Relaxed surfaces of KNbB2O6 (R-3)

Miller indices refer to the conventional cell with roughly a = 5.1 Å, c = 17.1 Å. A slab's termination, or an adsorbate's site, needn't be the most stable one. Unless it was free, the lattice is the bulk crystal's, which may come from another functional.

A (0001) slab (12 B, 6 K, 6 Nb and 36 O atoms), relaxed in r2SCAN:
60
Lattice="5.0717 0 0 0 8.7844 0 0 0 32.4434" pbc="T T F"
K 5.057 8.731 8.241
O 1.276 2.422 9.313
O 2.383 8.682 9.285
O 4.026 2.066 9.371
B 0.011 2.934 9.429
O 1.451 6.526 9.549
B 2.545 7.332 9.498
O 4.879 4.266 9.582
O 3.808 6.83 9.564
Nb 2.521 1.503 10.511
Nb 0.013 5.829 10.69
O 1.004 0.872 11.593
O 3.746 0.454 11.663
O 2.755 3.043 11.676
B 5.033 8.77 11.704
B 2.551 4.397 11.781
O 1.279 4.881 11.861
O 3.616 5.241 11.873
O 0.209 7.441 11.86
K 5.054 2.917 13.401
K 2.549 7.321 13.403
O 1.491 0.567 15.051
O 3.818 1.017 15.078
B 2.525 1.466 15.082
O 2.264 2.811 15.059
O 4.057 4.942 15.091
O 1.308 5.431 15.079
B 0.006 5.854 15.099
O 4.795 7.194 15.094
Nb 0 0 16.222
Nb 2.536 4.392 16.222
O 0.277 1.591 17.35
B 5.066 2.93 17.344
O 3.764 3.353 17.364
O 1.015 3.843 17.353
O 2.807 5.974 17.384
B 2.547 7.319 17.362
O 1.253 7.768 17.365
O 3.58 8.218 17.392
K 2.523 1.464 19.04
K 0.017 5.868 19.042
O 4.863 1.344 20.583
O 1.456 3.544 20.57
O 3.792 3.903 20.583
B 0.039 0.014 20.74
B 2.52 4.387 20.662
O 2.316 5.742 20.767
O 1.326 8.331 20.78
O 4.068 7.913 20.851
Nb 5.059 2.955 21.754
Nb 2.55 7.282 21.932
B 2.526 1.453 22.945
O 1.264 1.955 22.88
O 3.621 2.258 22.894
O 0.193 4.519 22.862
B 5.061 5.85 23.014
O 3.795 6.363 23.13
O 1.046 6.719 23.073
O 2.689 0.102 23.158
K 0.014 0.054 24.202

A (0001) slab (6 B, 3 K, 3 Nb and 18 O atoms), relaxed in r2SCAN with the first 10 atoms held:
30
Lattice="5.0717 0 0 -2.5359 4.3922 0 0 0 30.7764" pbc="T T F"
O -1.028 2.024 13.408
O 1.297 2.49 13.408
B 0 2.928 13.423
O -0.269 4.271 13.408
Nb 2.536 1.464 14.555
B 0 0 15.687
O 3.775 0.438 15.702
O 1.028 0.904 15.702
O 2.805 3.05 15.702
K 0 2.928 17.369
B 0 0 7.768
O -0.153 1.345 7.798
O 1.447 3.587 7.798
O -1.294 3.852 7.798
Nb 0 2.928 8.859
O 2.659 0.106 10.12
B 2.536 1.464 10.08
O 1.298 2.037 10.12
O 3.65 2.249 10.12
K 0 0 11.506
O 1.502 0.58 19.199
O 3.819 1.011 19.199
B 2.536 1.464 19.178
O 2.287 2.802 19.199
Nb 0 0 20.285
O 0.149 1.572 21.543
B 0 2.928 21.495
O -1.249 3.478 21.543
O 1.101 3.735 21.543
K 2.536 1.464 22.631
